Relaxed crystal structures

Rb3GaO3 (C2/m), relaxed in HSE06:
{"group": "C2/m", "cell": {"a": 7.391, "b": 11.585, "c": 6.836, "beta": 103.53}, "sites": [["Rb", "4g", 0, 0.1966, 0], ["Rb", "4h", 0, 0.2604, 0.5], ["Rb", "4i", 0.3717, 0, 0.1542], ["Ga", "4i", 0.1636, 0, 0.6484], ["O", "4i", 0.0983, 0, 0.3582], ["O", "8j", 0.2173, 0.3693, 0.2353]]}

Rb2C2O4 (Pbam), relaxed in HSE06:
{"group": "Pbam", "cell": {"a": 11.383, "b": 6.336, "c": 3.668}, "sites": [["Rb", "4h", 0.8485, 0.4035, 0.5], ["C", "4g", 0.0582, 0.0683, 0], ["O", "4g", 0.0463, 0.2642, 0], ["O", "4g", 0.1534, 0.9693, 0]]}

RbIO3 (R3m), relaxed in HSE06:
{"group": "R3m", "cell": {"a": 6.462, "c": 8.005}, "sites": [["Rb", "3a", 0, 0, 0], ["I", "3a", 0, 0, 0.4912], ["O", "9b", 0.1425, 0.8575, 0.3862]]}

Rb2(CO2)2(C2O4) (C2/m), relaxed in HSE06:
{"group": "C2/m", "cell": {"a": 23.307, "b": 3.821, "c": 5.982, "beta": 104.2}, "sites": [["Rb", "4i", 0.0778, 0.5, 0.6652], ["C", "4i", 0.0303, 0, 0.0953], ["C", "4i", 0.1897, 0, 0.2589], ["O", "4i", 0.0267, 0, 0.3004], ["O", "4i", 0.0766, 0, 0.026], ["O", "4i", 0.1826, 0, 0.4441], ["O", "4i", 0.2007, 0, 0.081]]}

Rb2(Cl3)(ClO4) (I-42m), relaxed in HSE06:
{"group": "I-42m", "cell": {"a": 6.51, "c": 12.179}, "sites": [["Rb", "4d", 0, 0.5, 0.25], ["Cl", "2a", 0, 0, 0], ["Cl", "2b", 0, 0, 0.5], ["Cl", "4e", 0, 0, 0.1855], ["O", "8i", 0.1279, 0.1279, 0.4319]]}

Rb2GaCl7 (P21/m), relaxed in r2SCAN:
{"group": "P2_1/m", "cell": {"a": 10.709, "b": 6.806, "c": 9.087, "beta": 71.71}, "sites": [["Rb", "2e", 0.2077, 0.25, 0.0796], ["Rb", "2e", 0.6467, 0.25, 0.3859], ["Ga", "2e", 0.0842, 0.25, 0.6431], ["Cl", "2e", 0.9094, 0.25, 0.573], ["Cl", "2e", 0.264, 0.25, 0.4412], ["Cl", "4f", 0.0859, 0.9994, 0.794], ["Cl", "2e", 0.4203, 0.25, 0.7206], ["Cl", "2e", 0.5681, 0.25, 0.8671], ["Cl", "2e", 0.7128, 0.25, 0.0007]]}

Rb2GaCl7 (P21/m), relaxed in HSE06:
{"group": "P2_1/m", "cell": {"a": 11.832, "b": 7.082, "c": 8.767, "beta": 67.37}, "sites": [["Rb", "2e", 0.171, 0.25, 0.1078], ["Rb", "2e", 0.6126, 0.25, 0.3479], ["Ga", "2e", 0.132, 0.25, 0.6193], ["Cl", "2e", 0.9859, 0.25, 0.5294], ["Cl", "2e", 0.3062, 0.25, 0.4033], ["Cl", "4f", 0.121, 0.004, 0.7775], ["Cl", "2e", 0.4282, 0.25, 0.7416], ["Cl", "2e", 0.5871, 0.25, 0.8477], ["Cl", "2e", 0.7328, 0.25, 0.9419]]}
